Relaxed structures from a DFT study of Cl at the Σ7 (0001) twist grain boundary in hcp Ru

They can include metastable forms and reference structures, such as a clean host or a free molecule. Learned potentials proposed many of the starting structures, and made any amorphous part.

A periodic cell (1 Cl and 252 Ru atoms), relaxed in r2SCAN with the first 42 atoms held:
253
Lattice="12.3917 0 0 -6.1959 10.7316 0 0 0 25.8435" pbc="T T T"
Ru 8.261 0 1.094
Ru 2.065 3.577 1.094
Ru -4.131 7.154 1.094
Ru 5.596 0.525 1.155
Ru 2.943 1.006 1.155
Ru 0.365 1.547 1.186
Ru 10.049 2.046 1.155
Ru 7.354 2.487 1.186
Ru 4.674 3.119 1.186
Ru -0.6 4.102 1.155
Ru 9.139 4.584 1.155
Ru 6.561 5.124 1.186
Ru 3.853 5.623 1.155
Ru 1.158 6.065 1.186
Ru -1.523 6.697 1.186
Ru 5.596 7.679 1.155
Ru 2.943 8.161 1.155
Ru 0.365 8.702 1.186
Ru -2.343 9.2 1.155
Ru -5.039 9.642 1.186
Ru 4.674 10.274 1.186
Ru 4.131 0 24.749
Ru 6.796 0.525 24.688
Ru 9.449 1.006 24.688
Ru -0.365 1.547 24.658
Ru 2.343 2.046 24.688
Ru 5.038 2.487 24.658
Ru 7.718 3.119 24.658
Ru -2.065 3.577 24.749
Ru 0.6 4.102 24.688
Ru 3.253 4.584 24.688
Ru 5.831 5.124 24.658
Ru 8.539 5.623 24.688
Ru -1.158 6.065 24.658
Ru 1.522 6.697 24.658
Ru 4.131 7.154 24.749
Ru 6.796 7.679 24.688
Ru -2.943 8.161 24.688
Ru -0.365 8.702 24.658
Ru 2.343 9.2 24.688
Ru 5.038 9.642 24.658
Ru -4.674 10.274 24.658
Ru 11.227 1.054 3.248
Ru 8.571 1.543 3.249
Ru 5.889 2.058 3.247
Ru 3.243 2.567 3.249
Ru 0.599 3.091 3.248
Ru 7.689 4.085 3.249
Ru 5.032 4.633 3.249
Ru 2.376 5.122 3.249
Ru -0.307 5.635 3.248
Ru 6.795 6.667 3.249
Ru 1.494 7.663 3.25
Ru -1.162 8.208 3.249
Ru -3.82 8.697 3.25
Ru 0.601 10.245 3.249
Ru 4.14 0.016 3.289
Ru 1.493 0.508 3.251
Ru -2.058 3.593 3.29
Ru -2.953 6.144 3.251
Ru 4.138 7.17 3.292
Ru 5.889 9.212 3.25
Ru 3.242 9.721 3.252
Ru 2.081 3.61 5.349
Ru 8.278 0.028 5.356
Ru 5.627 0.54 5.368
Ru 2.971 1.056 5.367
Ru 0.319 1.568 5.377
Ru 10.042 2.077 5.37
Ru 7.39 2.579 5.383
Ru 4.737 3.105 5.376
Ru -0.578 4.119 5.368
Ru 9.165 4.627 5.37
Ru 6.514 5.138 5.38
Ru 3.85 5.653 5.372
Ru 1.193 6.156 5.383
Ru -1.461 6.679 5.376
Ru -4.111 7.181 5.355
Ru 5.618 7.692 5.372
Ru 2.969 8.205 5.37
Ru 0.321 8.717 5.38
Ru -2.342 9.226 5.369
Ru -5.003 9.732 5.372
Ru 4.732 10.252 5.377
Ru 4.167 0.042 7.508
Ru 1.505 0.562 7.501
Ru 11.224 1.069 7.489
Ru 8.578 1.575 7.528
Ru 5.922 2.094 7.513
Ru 3.275 2.616 7.514
Ru 0.612 3.133 7.516
Ru -2.046 3.623 7.543
Ru 7.699 4.129 7.518
Ru 5.045 4.655 7.518
Ru 2.385 5.158 7.528
Ru -0.276 5.673 7.516
Ru -2.925 6.175 7.526
Ru 6.809 6.689 7.51
Ru 4.154 7.199 7.549
Ru 1.506 7.706 7.52
Ru -1.144 8.228 7.516
Ru -3.804 8.729 7.512
Ru 5.92 9.244 7.513
Ru 3.269 9.755 7.528
Ru 0.62 10.269 7.531
Ru 8.297 0.053 9.618
Ru 5.637 0.567 9.647
Ru 3.044 1.112 9.584
Ru 0.294 1.636 9.578
Ru 4.75 3.153 9.644
Ru 2.098 3.635 9.604
Ru 9.188 4.659 9.646
Ru -1.452 6.724 9.64
Ru -4.098 7.193 9.592
Ru 5.634 7.704 9.643
Ru 2.997 8.241 9.65
Ru -2.303 9.268 9.624
Ru -4.975 9.764 9.605
Ru 4.735 10.298 9.641
Ru 10.048 2.102 9.652
Ru 7.4 2.6 9.66
Ru -0.574 4.163 9.651
Ru 6.545 5.171 9.654
Ru 3.859 5.679 9.665
Ru 1.204 6.178 9.665
Ru 0.359 8.746 9.659
Ru 1.564 0.829 11.542
Ru 11.261 1.17 11.722
Ru 5.882 2.112 11.721
Ru 7.755 4.112 11.726
Ru 5.091 4.751 11.746
Ru -0.321 5.705 11.725
Ru 1.569 7.682 11.731
Ru -1.09 8.324 11.743
Ru -3.673 8.634 11.652
Ru 5.816 9.214 11.665
Ru 4.218 0.062 11.794
Ru 8.57 1.589 11.752
Ru 3.327 2.666 11.777
Ru 0.579 3.16 11.751
Ru -2.019 3.612 11.831
Ru 2.368 5.164 11.752
Ru -2.906 6.199 11.768
Ru 6.82 6.674 11.755
Ru 4.169 7.191 11.825
Ru 3.294 9.801 11.779
Ru 0.613 10.283 11.759
Cl -4.867 9.966 12.923
Ru 2.055 3.525 14.018
Ru 8.252 7.047 14.05
Ru 2.061 10.674 14.013
Ru 10.816 0.392 14.123
Ru 3.828 1.486 14.09
Ru 6.515 1.958 14.117
Ru 9.108 2.512 14.093
Ru -0.645 2.976 14.065
Ru 4.629 3.944 14.098
Ru 7.31 4.579 14.124
Ru -2.401 5.058 14.085
Ru 0.329 5.53 14.113
Ru 2.911 6.097 14.092
Ru 5.551 6.516 14.068
Ru -1.556 7.512 14.101
Ru 1.097 8.155 14.12
Ru 3.752 8.648 14.094
Ru -0.626 10.146 14.076
Ru 1.126 1.088 14.181
Ru -3.117 9.594 14.192
Ru 6.263 8.961 14.303
Ru 6.757 0.443 16.197
Ru 9.4 0.977 16.192
Ru -0.354 1.48 16.203
Ru 2.344 2 16.201
Ru 4.992 2.477 16.19
Ru 7.646 3.021 16.184
Ru 10.3 3.519 16.225
Ru 0.559 4.014 16.194
Ru 3.209 4.549 16.178
Ru 5.842 5.04 16.2
Ru 8.526 5.565 16.197
Ru -1.198 6.047 16.184
Ru 1.45 6.598 16.179
Ru 4.098 7.097 16.24
Ru -2.981 8.092 16.219
Ru -0.351 8.626 16.204
Ru 2.306 9.147 16.193
Ru -4.746 10.157 16.239
Ru 6.755 7.539 16.26
Ru 4.928 9.658 16.266
Ru -2.081 10.683 16.25
Ru 1.152 0.981 18.331
Ru 3.809 1.489 18.334
Ru 6.471 1.997 18.326
Ru 9.122 2.513 18.316
Ru -0.616 3.022 18.317
Ru 2.039 3.533 18.295
Ru 4.688 4.033 18.326
Ru 7.345 4.554 18.33
Ru -2.386 5.058 18.313
Ru 0.276 5.573 18.324
Ru 2.923 6.085 18.316
Ru 5.569 6.585 18.331
Ru 8.244 7.1 18.336
Ru -1.5 7.606 18.328
Ru 1.146 8.132 18.328
Ru 3.79 8.633 18.328
Ru 6.463 9.146 18.343
Ru -3.264 9.659 18.332
Ru -0.612 10.175 18.319
Ru 2.037 10.69 18.301
Ru 10.884 0.475 18.355
Ru 6.772 0.48 20.473
Ru 9.419 0.996 20.474
Ru -0.316 1.507 20.466
Ru 2.344 2.019 20.472
Ru 5.004 2.522 20.464
Ru 7.659 3.042 20.46
Ru 10.311 3.549 20.488
Ru 0.575 4.058 20.473
Ru 3.226 4.571 20.471
Ru 5.876 5.076 20.468
Ru 8.543 5.588 20.476
Ru -1.192 6.096 20.464
Ru 1.462 6.619 20.461
Ru 4.111 7.124 20.495
Ru 6.767 7.631 20.476
Ru -2.964 8.147 20.475
Ru -0.318 8.657 20.468
Ru 2.341 9.172 20.475
Ru 4.998 9.671 20.467
Ru -4.733 10.198 20.473
Ru -2.079 10.701 20.488
Ru 10.897 0.481 22.596
Ru 1.163 1.024 22.594
Ru 3.82 1.512 22.595
Ru 6.502 2.029 22.594
Ru 9.146 2.537 22.595
Ru -0.601 3.062 22.592
Ru 2.056 3.561 22.552
Ru 4.7 4.056 22.595
Ru 7.358 4.601 22.597
Ru -2.376 5.088 22.594
Ru 0.307 5.606 22.594
Ru 2.949 6.111 22.596
Ru 5.595 6.638 22.595
Ru 8.253 7.137 22.555
Ru -1.493 7.633 22.595
Ru 1.162 8.179 22.596
Ru 3.818 8.665 22.596
Ru 6.502 9.183 22.593
Ru -3.246 9.691 22.595
Ru -0.601 10.216 22.593
Ru 2.056 10.716 22.555

A periodic cell (1 Cl and 251 Ru atoms), relaxed in r2SCAN with the first 42 atoms held:
252
Lattice="12.3917 0 0 -6.1959 10.7316 0 0 0 25.8435" pbc="T T T"
Ru 8.261 0 1.094
Ru 2.065 3.577 1.094
Ru -4.131 7.154 1.094
Ru 5.596 0.525 1.155
Ru 2.943 1.006 1.155
Ru 0.365 1.547 1.186
Ru 10.049 2.046 1.155
Ru 7.354 2.487 1.186
Ru 4.674 3.119 1.186
Ru -0.6 4.102 1.155
Ru 9.139 4.584 1.155
Ru 6.561 5.124 1.186
Ru 3.853 5.623 1.155
Ru 1.158 6.065 1.186
Ru -1.523 6.697 1.186
Ru 5.596 7.679 1.155
Ru 2.943 8.161 1.155
Ru 0.365 8.702 1.186
Ru -2.343 9.2 1.155
Ru -5.039 9.642 1.186
Ru 4.674 10.274 1.186
Ru 4.131 0 24.749
Ru 6.796 0.525 24.688
Ru 9.449 1.006 24.688
Ru -0.365 1.547 24.658
Ru 2.343 2.046 24.688
Ru 5.038 2.487 24.658
Ru 7.718 3.119 24.658
Ru -2.065 3.577 24.749
Ru 0.6 4.102 24.688
Ru 3.253 4.584 24.688
Ru 5.831 5.124 24.658
Ru 8.539 5.623 24.688
Ru -1.158 6.065 24.658
Ru 1.522 6.697 24.658
Ru 4.131 7.154 24.749
Ru 6.796 7.679 24.688
Ru -2.943 8.161 24.688
Ru -0.365 8.702 24.658
Ru 2.343 9.2 24.688
Ru 5.038 9.642 24.658
Ru -4.674 10.274 24.658
Ru 4.14 0 3.299
Ru 1.495 0.496 3.254
Ru 11.228 1.041 3.253
Ru 8.573 1.529 3.257
Ru 5.89 2.044 3.255
Ru 3.244 2.553 3.256
Ru 0.6 3.078 3.254
Ru -2.057 3.579 3.3
Ru 7.694 4.073 3.256
Ru 5.035 4.617 3.254
Ru 2.377 5.107 3.253
Ru -0.306 5.622 3.266
Ru -2.95 6.129 3.256
Ru 6.799 6.654 3.256
Ru 4.141 7.155 3.296
Ru 1.494 7.65 3.252
Ru -1.162 8.194 3.253
Ru -3.819 8.683 3.255
Ru 5.89 9.199 3.253
Ru 3.244 9.706 3.255
Ru 0.6 10.23 3.257
Ru 8.278 0.001 5.364
Ru 5.625 0.51 5.381
Ru 2.973 1.025 5.381
Ru 0.323 1.534 5.388
Ru 10.048 2.048 5.38
Ru 7.393 2.553 5.393
Ru 4.737 3.074 5.391
Ru 2.086 3.579 5.371
Ru -0.571 4.087 5.383
Ru 9.169 4.602 5.395
Ru 6.521 5.112 5.391
Ru 3.858 5.624 5.377
Ru 1.198 6.128 5.393
Ru -1.458 6.654 5.394
Ru -4.112 7.156 5.364
Ru 5.626 7.665 5.376
Ru 2.974 8.18 5.377
Ru 0.319 8.69 5.402
Ru -2.341 9.203 5.381
Ru -4.999 9.705 5.389
Ru 4.737 10.228 5.385
Ru 1.507 0.51 7.525
Ru 11.242 1.027 7.522
Ru 8.585 1.532 7.539
Ru 5.925 2.046 7.528
Ru 3.274 2.563 7.541
Ru 0.62 3.067 7.532
Ru 7.71 4.088 7.536
Ru 5.053 4.607 7.527
Ru 2.399 5.108 7.527
Ru -0.267 5.628 7.541
Ru -2.921 6.138 7.537
Ru 6.817 6.648 7.54
Ru 1.509 7.67 7.516
Ru -1.151 8.186 7.536
Ru -3.807 8.688 7.54
Ru 5.924 9.201 7.525
Ru 3.273 9.715 7.533
Ru 0.617 10.222 7.547
Ru -2.038 3.577 7.555
Ru 4.164 7.16 7.552
Ru -2.039 10.73 7.559
Ru 8.295 0 9.62
Ru 0.35 1.534 9.647
Ru 2.092 3.586 9.635
Ru 1.248 6.135 9.62
Ru -4.097 7.154 9.622
Ru 3 8.193 9.649
Ru 5.637 0.507 9.659
Ru 2.998 1.037 9.654
Ru 10.06 2.049 9.661
Ru 7.406 2.542 9.664
Ru 4.751 3.086 9.66
Ru -0.532 4.068 9.65
Ru 9.201 4.613 9.679
Ru 6.549 5.112 9.668
Ru 3.877 5.632 9.65
Ru -1.438 6.684 9.657
Ru 5.645 7.66 9.66
Ru 0.349 8.673 9.693
Ru -2.335 9.206 9.675
Ru -4.988 9.696 9.664
Ru 4.744 10.235 9.659
Ru 1.55 0.489 11.713
Ru 11.278 1.073 11.724
Ru 5.891 2.041 11.726
Ru 7.745 4.026 11.747
Ru 5.06 4.675 11.729
Cl -0.68 5.402 11.705
Ru 1.606 7.63 11.743
Ru 5.882 9.193 11.731
Ru 8.59 1.535 11.754
Ru 3.308 2.596 11.771
Ru 0.703 2.94 11.81
Ru 2.444 5.113 11.759
Ru -2.945 6.19 11.813
Ru 6.841 6.629 11.773
Ru 4.16 7.164 11.826
Ru -1.131 8.363 11.806
Ru -3.828 8.687 11.767
Ru 3.279 9.715 11.763
Ru 0.629 10.221 11.766
Ru -2.031 10.724 11.819
Ru 10.284 3.493 11.877
Ru 2.044 3.568 14.005
Ru 8.224 7.143 14.032
Ru 2.034 10.72 14.015
Ru 10.824 0.453 14.105
Ru 1.116 1.074 14.118
Ru 3.803 1.528 14.085
Ru 6.509 2.023 14.119
Ru 9.096 2.563 14.092
Ru -0.637 3.032 14.075
Ru 4.63 4.025 14.107
Ru 7.298 4.662 14.11
Ru 0.278 5.612 14.052
Ru 2.907 6.154 14.062
Ru 5.557 6.622 14.072
Ru -1.588 7.602 14.119
Ru 1.103 8.234 14.085
Ru 3.811 8.684 14.084
Ru 6.509 9.181 14.122
Ru -3.303 9.735 14.08
Ru -0.639 10.199 14.071
Ru -2.429 5.101 14.158
Ru 1.431 6.646 16.135
Ru 6.754 0.493 16.183
Ru 9.395 1.018 16.185
Ru -0.351 1.534 16.179
Ru 2.328 2.048 16.178
Ru 4.986 2.533 16.176
Ru 7.639 3.077 16.185
Ru 10.294 3.564 16.234
Ru 0.554 4.086 16.157
Ru 3.198 4.604 16.175
Ru 5.841 5.108 16.183
Ru 8.512 5.625 16.194
Ru -1.208 6.112 16.181
Ru 4.091 7.148 16.217
Ru 6.744 7.651 16.189
Ru -3.001 8.182 16.188
Ru -0.354 8.682 16.182
Ru 2.325 9.194 16.171
Ru 4.986 9.692 16.179
Ru -4.747 10.23 16.187
Ru -2.101 10.724 16.22
Ru 10.884 0.503 18.317
Ru 1.147 1.024 18.316
Ru 3.804 1.527 18.304
Ru 6.466 2.038 18.316
Ru 9.116 2.549 18.308
Ru -0.614 3.066 18.307
Ru 2.033 3.576 18.279
Ru 4.685 4.079 18.314
Ru 7.338 4.599 18.32
Ru -2.392 5.104 18.311
Ru 0.272 5.616 18.314
Ru 2.915 6.131 18.298
Ru 5.571 6.641 18.306
Ru 8.227 7.153 18.293
Ru -1.509 7.654 18.317
Ru 1.147 8.173 18.31
Ru 3.802 8.681 18.3
Ru 6.464 9.195 18.319
Ru -3.272 9.707 18.31
Ru -0.621 10.219 18.306
Ru 2.036 10.724 18.287
Ru 1.46 6.647 20.447
Ru 6.768 0.507 20.463
Ru 9.419 1.019 20.464
Ru -0.321 1.531 20.452
Ru 2.343 2.046 20.461
Ru 4.999 2.547 20.452
Ru 7.655 3.07 20.456
Ru 10.307 3.574 20.48
Ru 0.573 4.084 20.464
Ru 3.224 4.599 20.46
Ru 5.874 5.108 20.455
Ru 8.538 5.62 20.464
Ru -1.197 6.125 20.453
Ru 4.109 7.152 20.478
Ru 6.767 7.662 20.465
Ru -2.971 8.175 20.466
Ru -0.32 8.686 20.453
Ru 2.342 9.196 20.461
Ru 4.998 9.701 20.453
Ru -4.736 10.225 20.454
Ru -2.084 10.73 20.481
Ru 2.055 3.576 22.544
Ru 8.25 7.153 22.547
Ru 2.054 10.729 22.547
Ru 10.897 0.493 22.589
Ru 1.161 1.038 22.59
Ru 3.817 1.526 22.589
Ru 6.5 2.041 22.59
Ru 9.145 2.549 22.588
Ru -0.601 3.074 22.588
Ru 4.699 4.07 22.589
Ru 7.356 4.615 22.59
Ru -2.378 5.103 22.59
Ru 0.306 5.619 22.589
Ru 2.948 6.126 22.587
Ru 5.593 6.652 22.588
Ru -1.495 7.647 22.588
Ru 1.161 8.191 22.589
Ru 3.817 8.68 22.588
Ru 6.5 9.196 22.59
Ru -3.247 9.704 22.589
Ru -0.602 10.229 22.587

A slab (1 Cl and 252 Ru atoms), relaxed in r2SCAN with the first 42 atoms held:
253
Lattice="12.3917 0 0 -6.1959 10.7316 0 0 0 36.44" pbc="T T F"
Ru -0.404 1.616 17.037
Ru 4.999 2.562 17.022
Ru 7.678 3.186 17.038
Ru 5.791 5.193 17.037
Ru -1.197 6.139 17.022
Ru 1.482 6.764 17.038
Ru -0.404 8.771 17.037
Ru 4.999 9.717 17.022
Ru -4.714 10.341 17.038
Ru 4.094 0.047 17.108
Ru 6.776 0.592 17.065
Ru 9.41 1.075 17.054
Ru 2.312 2.092 17.068
Ru 10.29 3.625 17.108
Ru 0.58 4.17 17.065
Ru 3.214 4.652 17.054
Ru 8.508 5.67 17.068
Ru 4.094 7.202 17.108
Ru 6.776 7.747 17.065
Ru -2.982 8.229 17.054
Ru 2.312 9.247 17.068
Ru 2.089 3.521 19.33
Ru 8.285 7.098 19.33
Ru 2.089 10.676 19.33
Ru 5.636 0.456 19.384
Ru 2.968 0.955 19.371
Ru 0.403 1.478 19.4
Ru 10.098 1.994 19.373
Ru 7.394 2.418 19.402
Ru 4.719 3.048 19.416
Ru -0.56 4.034 19.384
Ru 9.164 4.532 19.371
Ru 6.599 5.055 19.4
Ru 3.901 5.571 19.373
Ru 1.198 5.995 19.402
Ru -1.477 6.625 19.416
Ru 5.636 7.611 19.384
Ru 2.968 8.11 19.371
Ru 0.403 8.633 19.4
Ru -2.294 9.148 19.373
Ru -4.998 9.573 19.402
Ru 4.719 10.202 19.416
Ru 8.222 0.066 6.499
Ru 10.876 0.576 6.503
Ru 1.141 1.09 6.502
Ru 3.796 1.601 6.501
Ru 6.454 2.109 6.503
Ru 9.106 2.62 6.501
Ru -0.627 3.132 6.501
Ru 2.026 3.643 6.499
Ru 4.681 4.153 6.503
Ru 7.337 4.668 6.502
Ru -2.399 5.178 6.501
Ru 0.258 5.687 6.503
Ru 2.91 6.198 6.501
Ru 5.569 6.709 6.501
Ru -4.17 7.22 6.499
Ru -1.515 7.731 6.503
Ru 1.141 8.245 6.502
Ru 3.796 8.755 6.501
Ru 6.454 9.264 6.503
Ru -3.285 9.775 6.501
Ru -0.627 10.286 6.501
Ru 4.093 0.066 8.548
Ru 6.748 0.578 8.546
Ru 9.404 1.09 8.545
Ru -0.333 1.6 8.544
Ru 2.323 2.11 8.546
Ru 4.978 2.622 8.543
Ru 7.634 3.133 8.544
Ru -2.103 3.643 8.548
Ru 0.552 4.155 8.546
Ru 3.208 4.667 8.545
Ru 5.863 5.177 8.544
Ru 8.519 5.688 8.546
Ru -1.218 6.199 8.543
Ru 1.438 6.71 8.544
Ru 4.093 7.221 8.548
Ru 6.748 7.732 8.546
Ru -2.987 8.244 8.545
Ru -0.333 8.754 8.544
Ru 2.323 9.265 8.546
Ru 4.978 9.777 8.543
Ru -4.758 10.287 8.544
Ru 8.223 0.066 10.672
Ru 10.878 0.578 10.686
Ru 1.143 1.087 10.683
Ru 3.797 1.598 10.678
Ru 6.453 2.109 10.684
Ru 9.11 2.62 10.679
Ru -0.629 3.133 10.678
Ru 2.027 3.643 10.672
Ru 4.682 4.155 10.686
Ru 7.339 4.664 10.683
Ru -2.399 5.175 10.678
Ru 0.257 5.686 10.684
Ru 2.914 6.198 10.679
Ru 5.567 6.71 10.678
Ru -4.168 7.22 10.672
Ru -1.513 7.732 10.686
Ru 1.143 8.242 10.683
Ru 3.797 8.752 10.678
Ru 6.453 9.263 10.684
Ru -3.282 9.775 10.679
Ru -0.629 10.287 10.678
Ru 4.096 0.064 12.845
Ru 6.751 0.576 12.834
Ru 9.402 1.088 12.836
Ru -0.339 1.599 12.832
Ru 2.325 2.109 12.836
Ru 4.983 2.615 12.83
Ru 7.637 3.139 12.832
Ru -2.1 3.641 12.845
Ru 0.555 4.154 12.834
Ru 3.206 4.665 12.836
Ru 5.857 5.176 12.832
Ru 8.521 5.686 12.836
Ru -1.213 6.193 12.83
Ru 1.441 6.717 12.832
Ru 4.095 7.218 12.845
Ru 6.751 7.731 12.834
Ru -2.989 8.242 12.836
Ru -0.339 8.753 12.832
Ru 2.325 9.263 12.836
Ru 4.983 9.77 12.83
Ru -4.755 10.294 12.832
Ru 8.224 0.059 14.925
Ru 2.028 3.636 14.925
Ru 8.223 7.214 14.925
Ru 10.87 0.562 14.966
Ru 1.134 1.104 14.961
Ru 3.792 1.588 14.961
Ru 6.475 2.107 14.961
Ru 9.115 2.618 14.968
Ru -0.623 3.142 14.961
Ru 4.674 4.139 14.966
Ru 7.33 4.681 14.961
Ru -2.404 5.165 14.961
Ru 0.279 5.684 14.961
Ru 2.919 6.195 14.968
Ru 5.573 6.719 14.961
Ru -1.522 7.716 14.966
Ru 1.134 8.258 14.961
Ru 3.792 8.743 14.961
Ru 6.475 9.261 14.961
Ru -3.276 9.772 14.969
Ru -0.623 10.296 14.962
Ru 1.523 0.431 21.479
Ru 11.257 0.977 21.478
Ru 8.606 1.467 21.478
Ru 5.921 1.978 21.472
Ru 3.272 2.49 21.479
Ru 0.63 3.008 21.471
Ru 10.359 3.515 21.513
Ru 7.719 4.007 21.478
Ru 5.062 4.555 21.477
Ru 2.409 5.045 21.478
Ru -0.274 5.555 21.472
Ru -2.924 6.067 21.478
Ru 6.825 6.585 21.47
Ru 4.163 7.092 21.514
Ru 1.524 7.584 21.477
Ru -1.133 8.132 21.478
Ru -3.786 8.622 21.477
Ru 5.921 9.133 21.472
Ru 3.272 9.645 21.478
Ru 0.629 10.163 21.47
Ru -2.032 10.669 21.515
Ru 5.643 0.444 23.602
Ru 2.987 0.961 23.604
Ru 0.344 1.468 23.608
Ru 10.07 1.981 23.605
Ru 7.411 2.484 23.606
Ru 4.755 3.007 23.609
Ru 2.103 3.512 23.593
Ru -0.552 4.021 23.603
Ru 9.185 4.536 23.603
Ru 6.537 5.044 23.607
Ru 3.874 5.559 23.605
Ru 1.216 6.061 23.607
Ru -1.439 6.585 23.608
Ru -4.093 7.092 23.593
Ru 5.643 7.598 23.602
Ru 2.989 8.114 23.602
Ru 0.342 8.62 23.605
Ru -2.321 9.136 23.605
Ru -4.98 9.64 23.608
Ru 4.757 10.162 23.609
Ru 2.102 10.669 23.592
Ru 1.513 0.447 25.766
Ru 11.251 0.959 25.758
Ru 8.595 1.469 25.759
Ru 5.936 1.978 25.75
Ru 3.283 2.491 25.77
Ru 0.627 3.004 25.77
Ru -2.026 3.512 25.764
Ru 7.708 4.026 25.754
Ru 5.051 4.534 25.752
Ru 2.398 5.043 25.764
Ru -0.254 5.554 25.751
Ru -2.914 6.066 25.759
Ru 6.825 6.581 25.758
Ru 4.169 7.089 25.765
Ru 1.513 7.601 25.754
Ru -1.145 8.113 25.753
Ru -3.798 8.624 25.758
Ru 5.939 9.136 25.751
Ru 3.283 9.645 25.759
Ru 0.627 10.158 25.757
Ru -2.029 10.669 25.77
Ru 5.646 0.448 27.894
Ru 2.996 0.952 27.893
Ru 0.326 1.466 27.894
Ru 10.07 1.979 27.892
Ru 7.411 2.489 27.892
Ru 4.77 3.005 27.898
Ru 2.106 3.521 27.891
Ru -0.559 4.03 27.897
Ru 9.186 4.531 27.891
Ru 6.527 5.047 27.894
Ru 3.875 5.554 27.892
Ru 1.217 6.066 27.895
Ru -1.433 6.575 27.893
Ru -4.089 7.092 27.89
Ru 5.647 7.604 27.891
Ru 2.989 8.112 27.886
Ru 0.335 8.623 27.888
Ru -2.323 9.132 27.892
Ru -4.978 9.633 27.898
Ru 4.761 10.154 27.895
Ru 2.104 10.666 27.884
Ru 1.513 0.446 29.95
Ru 11.21 0.945 29.932
Ru 8.589 1.471 29.938
Ru 5.951 1.975 29.936
Ru 10.347 3.511 29.939
Ru 7.718 4.024 29.936
Ru 5.061 4.552 29.936
Ru 2.407 5.089 29.934
Ru -0.261 5.571 29.937
Ru -2.915 6.072 29.936
Ru 6.821 6.572 29.937
Ru 4.171 7.095 29.939
Ru 1.514 7.599 29.935
Ru -1.138 8.108 29.936
Ru -3.787 8.61 29.938
Ru 5.927 9.123 29.936
Ru 3.286 9.644 29.935
Ru 0.628 10.157 29.936
Ru -1.995 10.64 29.935
Ru 3.287 2.487 29.951
Ru 0.627 3.003 29.951
Cl 1.808 1.98 31.888
